Relaxed crystal structures

Ag2TiTe3 (C2/m), relaxed in r2SCAN+rVV10:
{"group": "C2/m", "cell": {"a": 7.127, "b": 12.059, "c": 7.314, "beta": 108.31}, "sites": [["Ti", "4g", 0, 0.1879, 0], ["Ag", "2b", 0, 0.5, 0], ["Ag", "2c", 0, 0, 0.5], ["Ag", "4h", 0, 0.3718, 0.5], ["Te", "4i", 0.2079, 0, 0.2056], ["Te", "8j", 0.2697, 0.3183, 0.2505]]}

NiAg2Sn3 (P63/mmc), relaxed in r2SCAN+rVV10:
{"group": "P6_3/mmc", "cell": {"a": 4.147, "c": 16.482}, "sites": [["Ni", "2a", 0, 0, 0], ["Ag", "4e", 0, 0, 0.1613], ["Sn", "4f", "1/3", "2/3", 0.0652], ["Sn", "2d", "1/3", "2/3", 0.75]]}

AgCuI2 (I-42d), relaxed in r2SCAN:
{"group": "I-42d", "cell": {"a": 6.359, "c": 12.315}, "sites": [["Ag", "4a", 0, 0, 0], ["Cu", "4b", 0, 0, 0.5], ["I", "8d", 0.2814, 0.25, 0.125]]}

Ag13Cu4Te3I15 (Pmm2), relaxed in r2SCAN+rVV10:
{"group": "Pmm2", "cell": {"a": 12.805, "b": 13.35, "c": 6.525}, "sites": [["Ag", "2e", 0.3341, 0, 0], ["I", "2e", 0.1534, 0, 0.2307], ["I", "1c", 0.5, 0, 0.2841], ["Cu", "2h", 0.5, 0.1648, 0.496], ["Ag", "4i", 0.1511, 0.1623, 0.4937], ["I", "2g", 0, 0.1504, 0.7962], ["I", "4i", 0.3393, 0.1652, 0.7342], ["Ag", "2g", 0, 0.341, -0.0375], ["Ag", "4i", 0.3304, 0.34, -0.0211], ["I", "4i", 0.1632, 0.3415, 0.2644], ["I", "2h", 0.5, 0.3202, 0.2586], ["Cu", "2f", 0.1646, 0.5, 0.499], ["Ag", "1d", 0.5, 0.5, 0.5036], ["Te", "1b", 0, 0.5, 0.7137], ["Te", "2f", 0.3212, 0.5, 0.731]]}

Ag2Cu2Te3I2 (P-3m1), relaxed in r2SCAN+rVV10:
{"group": "P-3m1", "cell": {"a": 4.114, "c": 16.294}, "sites": [["Te", "1a", 0, 0, 0], ["Te", "2d", "1/3", "2/3", 0.1391], ["Ag", "2d", "2/3", "1/3", 0.2272], ["Cu", "2d", "1/3", "2/3", 0.3099], ["I", "2d", "2/3", "1/3", 0.3967]]}

Ag13Cu10Te3I21 (Pmm2), relaxed in r2SCAN+rVV10:
{"group": "Pmm2", "cell": {"a": 12.9, "b": 17.69, "c": 6.206}, "sites": [["Ag", "1a", 0, 0, 0.51], ["Ag", "2e", 0.3279, 0, 0.5413], ["I", "2e", 0.1708, 0, 0.2207], ["I", "1c", 0.5, 0, 0.2587], ["Cu", "2h", 0.5, 0.111, 0.5444], ["Ag", "4i", 0.1682, 0.1187, 0.5361], ["I", "2g", 0, 0.1218, 0.8294], ["I", "4i", 0.3441, 0.1278, 0.8177], ["Ag", "2g", 0, 0.268, 0.0119], ["Ag", "4i", 0.338, 0.2691, 1.0427], ["I", "4i", 0.1647, 0.2594, 0.314], ["I", "2h", 0.5, 0.2478, 0.3384], ["Cu", "4i", 0.1635, 0.3915, 0.5109], ["Cu", "2h", 0.5, 0.3867, 0.5043], ["I", "2g", 0, 0.3935, 0.7585], ["I", "4i", 0.335, 0.387, 0.7507], ["Cu", "2f", 0.3367, 0.5, 0.0343], ["Te", "2f", 0.1789, 0.5, 0.26], ["Te", "1d", 0.5, 0.5, 0.2605]]}

Ag30Cu4Te3I32 (P2), relaxed in r2SCAN+rVV10:
{"group": "P2", "cell": {"a": 13.191, "b": 5.9, "c": 30.475, "beta": 84.28}, "sites": [["Cu", "2e", 0.3317, 0.0359, 0.0017], ["Te", "2e", 0.1712, 0.2482, 0.0041], ["Te", "1c", 0.5, 0.2364, 0], ["Ag", "2e", 0.1424, 0.5153, 0.0749], ["Ag", "2e", 0.8462, 0.4965, 0.0678], ["Ag", "2e", 0.4919, 0.4875, 0.0734], ["I", "2e", -0.0073, 0.8445, 0.0658], ["I", "2e", 0.3244, 0.7839, 0.073], ["I", "2e", 0.6631, 0.7756, 0.0689], ["Ag", "2e", -0.0206, 0.01, 0.1501], ["Ag", "2e", 0.3023, 0.0171, 0.1523], ["Ag", "2e", 0.6547, 0.0162, 0.147], ["I", "2e", 0.1394, 0.3299, 0.1605], ["I", "2e", 0.8128, 0.3312, 0.1559], ["I", "2e", 0.4766, 0.2986, 0.1586], ["Ag", "2e", 0.1152, 0.4895, 0.2485], ["Ag", "2e", 0.7917, 0.4986, 0.2432], ["Ag", "2e", 0.4581, 0.5044, 0.2418], ["I", "2e", -0.041, 0.8231, 0.2352], ["I", "2e", 0.2873, 0.8074, 0.2357], ["I", "2e", 0.6286, 0.8176, 0.2321], ["Cu", "2e", -0.0492, 0.1575, 0.2869], ["Ag", "2e", 0.2891, 0.2123, 0.2828], ["Ag", "2e", 0.6126, 0.2175, 0.2807], ["I", "2e", 0.0961, 0.2802, 0.3293], ["I", "2e", 0.7851, 0.3037, 0.3254], ["I", "2e", 0.4404, 0.3835, 0.3306], ["I", "2e", 0.1479, 0.5382, 0.4438], ["I", "2e", 0.3832, 0.0308, 0.4413], ["I", "2e", 0.6295, 0.5348, 0.434], ["I", "2e", 0.8945, 0.0351, 0.4357], ["Ag", "1b", 0, 0.2847, 0.5], ["Ag", "1b", 0, 0.7902, 0.5], ["Ag", "1d", 0.5, 0.2839, 0.5], ["Ag", "1d", 0.5, 0.7803, 0.5], ["Ag", "2e", 0.2546, 0.2844, 0.507], ["Ag", "2e", 0.2542, 0.7853, 0.5076]]}

Li12Ag12Cu10Te3I32 (P2), relaxed in r2SCAN+rVV10:
{"group": "P2", "cell": {"a": 13.014, "b": 5.978, "c": 29.082, "beta": 84.76}, "sites": [["Cu", "2e", 0.335, 0.03, 0], ["Te", "2e", 0.1778, 0.2603, 0.0001], ["Te", "1c", 0.5, 0.2533, 0], ["Cu", "2e", 0.1483, 0.5057, 0.0687], ["Cu", "2e", 0.8236, 0.5057, 0.0686], ["Cu", "2e", 0.4857, 0.4989, 0.0699], ["I", "2e", -0.0139, 0.7643, 0.0681], ["I", "2e", 0.3201, 0.7463, 0.0707], ["I", "2e", 0.6511, 0.7464, 0.0707], ["Li", "2e", -0.0295, 0.0187, 0.1446], ["Li", "2e", 0.3006, 0.0204, 0.147], ["Li", "2e", 0.6393, 0.0201, 0.147], ["I", "2e", 0.1353, 0.295, 0.1499], ["I", "2e", 0.8034, 0.295, 0.1498], ["I", "2e", 0.4694, 0.2845, 0.1504], ["Li", "2e", 0.1153, 0.5106, 0.235], ["Li", "2e", 0.7887, 0.5148, 0.234], ["Li", "2e", 0.4523, 0.5119, 0.2346], ["I", "2e", -0.0459, 0.7933, 0.2269], ["I", "2e", 0.2866, 0.7776, 0.2265], ["I", "2e", 0.6204, 0.7813, 0.2271], ["Cu", "2e", -0.0577, 0.1056, 0.2841], ["Ag", "2e", 0.283, 0.1145, 0.2902], ["Ag", "2e", 0.5999, 0.1208, 0.2906], ["I", "2e", 0.0916, 0.2938, 0.3166], ["I", "2e", 0.781, 0.3012, 0.3158], ["I", "2e", 0.4334, 0.3681, 0.3237], ["I", "2e", 0.1462, 0.4921, 0.4407], ["I", "2e", 0.3812, -0.0133, 0.4387], ["I", "2e", 0.6292, 0.4915, 0.4317], ["I", "2e", 0.8952, -0.0097, 0.4316], ["Ag", "1b", 0, 0.2377, 0.5], ["Ag", "1b", 0, 0.7466, 0.5], ["Ag", "1d", 0.5, 0.2401, 0.5], ["Ag", "1d", 0.5, 0.7368, 0.5], ["Ag", "2e", 0.2515, 0.239, 0.5076], ["Ag", "2e", 0.2506, 0.7417, 0.5078]]}

Li12Ag12Cu10Se3I32 (P2), relaxed in r2SCAN+rVV10:
{"group": "P2", "cell": {"a": 13.042, "b": 5.87, "c": 29.118, "beta": 84.71}, "sites": [["Cu", "2e", 0.3422, 0.03, 0], ["Se", "2e", 0.1912, 0.2328, 0], ["Se", "1c", 0.5, 0.2235, 0], ["Cu", "2e", 0.1546, 0.4578, 0.0639], ["Cu", "2e", 0.8192, 0.4578, 0.0639], ["Cu", "2e", 0.4869, 0.4618, 0.0644], ["I", "2e", -0.0136, 0.7064, 0.0661], ["I", "2e", 0.3219, 0.7182, 0.0684], ["I", "2e", 0.6501, 0.7184, 0.0685], ["Li", "2e", -0.0289, -0.025, 0.1409], ["Li", "2e", 0.3033, -0.0221, 0.1464], ["Li", "2e", 0.6367, -0.0227, 0.1466], ["I", "2e", 0.1375, 0.251, 0.1465], ["I", "2e", 0.8022, 0.2513, 0.1465], ["I", "2e", 0.47, 0.2511, 0.1469], ["Li", "2e", 0.1154, 0.4644, 0.232], ["Li", "2e", 0.789, 0.4683, 0.2315], ["Li", "2e", 0.4522, 0.4632, 0.2336], ["I", "2e", -0.0457, 0.7518, 0.2241], ["I", "2e", 0.2868, 0.7351, 0.2261], ["I", "2e", 0.6197, 0.7389, 0.2269], ["Cu", "2e", -0.0578, 0.0643, 0.2824], ["Ag", "2e", 0.2816, 0.0736, 0.2907], ["Ag", "2e", 0.6, 0.0805, 0.2913], ["I", "2e", 0.0902, 0.2575, 0.3153], ["I", "2e", 0.7819, 0.2636, 0.3149], ["I", "2e", 0.4325, 0.3287, 0.324], ["I", "2e", 0.1463, 0.4357, 0.4399], ["I", "2e", 0.3814, -0.0699, 0.4381], ["I", "2e", 0.6296, 0.4349, 0.4314], ["I", "2e", 0.8955, -0.0658, 0.4311], ["Ag", "1b", 0, 0.1825, 0.5], ["Ag", "1b", 0, 0.6889, 0.5], ["Ag", "1d", 0.5, 0.1829, 0.5], ["Ag", "1d", 0.5, 0.6808, 0.5], ["Ag", "2e", 0.2512, 0.1829, 0.5073], ["Ag", "2e", 0.2502, 0.685, 0.5076]]}

Li12Ag12Cu10Se3I32 (P3), relaxed in r2SCAN+rVV10:
{"group": "P3", "cell": {"a": 11.625, "c": 18.281}, "sites": [["Cu", "1a", 0, 0, 0], ["Cu", "3d", 0.1464, 0.4326, 0.0155], ["Li", "3d", 0.4164, 0.2754, 1.0015], ["I", "1a", 0, 0, 0.142], ["Se", "3d", 0.1152, 0.3917, 0.1383], ["I", "3d", 0.4271, 0.295, 0.1506], ["Cu", "3d", 0.434, 0.0812, 0.1873], ["Cu", "3d", 0.7541, 0.9323, 0.1816], ["I", "1b", "1/3", "2/3", 0.2942], ["I", "3d", 0.4714, 0.09, 0.3288], ["I", "3d", 0.7639, 0.9515, 0.327], ["Ag", "1c", "2/3", "1/3", 0.3888], ["Li", "3d", 0.8122, 0.7634, 0.3822], ["Li", "3d", 0.1159, 0.6269, 0.3662], ["I", "1c", "2/3", "1/3", 0.5411], ["I", "3d", 0.8088, 0.7624, 0.5311], ["I", "3d", 0.0963, 0.6185, 0.5182], ["Ag", "1a", 0, 0, 0.5977], ["Ag", "3d", 0.1498, 0.4368, 0.5897], ["Ag", "3d", 0.4207, 0.291, 0.5942], ["I", "1a", 0, 0, 0.7499], ["I", "3d", 0.1519, 0.4283, 0.7417], ["I", "3d", 0.421, 0.2841, 0.7465], ["Ag", "1b", "1/3", "2/3", 0.8142], ["Ag", "3d", 0.471, 0.0885, 0.8036], ["Li", "3d", 0.7627, 0.9494, 0.8025], ["I", "1b", "1/3", "2/3", 0.9662], ["I", "3d", 0.4734, 0.0823, 0.9563], ["I", "3d", 0.7616, 0.9361, 0.9527]]}

Li12Ag12Cu10Se3I32 (P2), relaxed in r2SCAN+rVV10:
{"group": "P2", "cell": {"a": 12.985, "b": 6.066, "c": 28.776, "beta": 84.91}, "sites": [["Cu", "2e", 0.3941, -0.03, 0.0001], ["Se", "2e", 0.0914, 0.3409, 0.0001], ["Se", "1c", 0.5, 0.2695, 0], ["Cu", "2e", 0.1262, 0.5277, 0.0677], ["Cu", "2e", 0.8469, 0.528, 0.0674], ["Cu", "2e", 0.4865, 0.4985, 0.0668], ["I", "2e", -0.0149, 0.8309, 0.075], ["I", "2e", 0.3132, 0.7369, 0.0684], ["I", "2e", 0.6595, 0.7364, 0.0682], ["Li", "2e", -0.0302, 0.0531, 0.1539], ["Li", "2e", 0.2972, 0.0291, 0.1415], ["Li", "2e", 0.6463, 0.0298, 0.1411], ["I", "2e", 0.137, 0.3196, 0.1485], ["I", "2e", 0.8044, 0.3187, 0.1479], ["I", "2e", 0.471, 0.2779, 0.1453], ["Li", "2e", 0.119, 0.5291, 0.2353], ["Li", "2e", 0.789, 0.5349, 0.2333], ["Li", "2e", 0.4553, 0.5249, 0.228], ["I", "2e", -0.0449, 0.8074, 0.2323], ["I", "2e", 0.2892, 0.7931, 0.2228], ["I", "2e", 0.6226, 0.7961, 0.2226], ["Cu", "2e", -0.0565, 0.1272, 0.2876], ["Ag", "2e", 0.2858, 0.1263, 0.2865], ["Ag", "2e", 0.6032, 0.131, 0.2861], ["I", "2e", 0.0976, 0.3089, 0.3172], ["I", "2e", 0.7792, 0.3191, 0.3154], ["I", "2e", 0.4376, 0.3831, 0.318], ["I", "2e", 0.1461, 0.5537, 0.4409], ["I", "2e", 0.3809, 0.0495, 0.4387], ["I", "2e", 0.6283, 0.5535, 0.4308], ["I", "2e", 0.8944, 0.0505, 0.4316], ["Ag", "1b", 0, 0.2982, 0.5], ["Ag", "1b", 0, 0.8085, 0.5], ["Ag", "1d", 0.5, 0.3038, 0.5], ["Ag", "1d", 0.5, 0.7973, 0.5], ["Ag", "2e", 0.2524, 0.3011, 0.5081], ["Ag", "2e", 0.2523, 0.803, 0.5079]]}
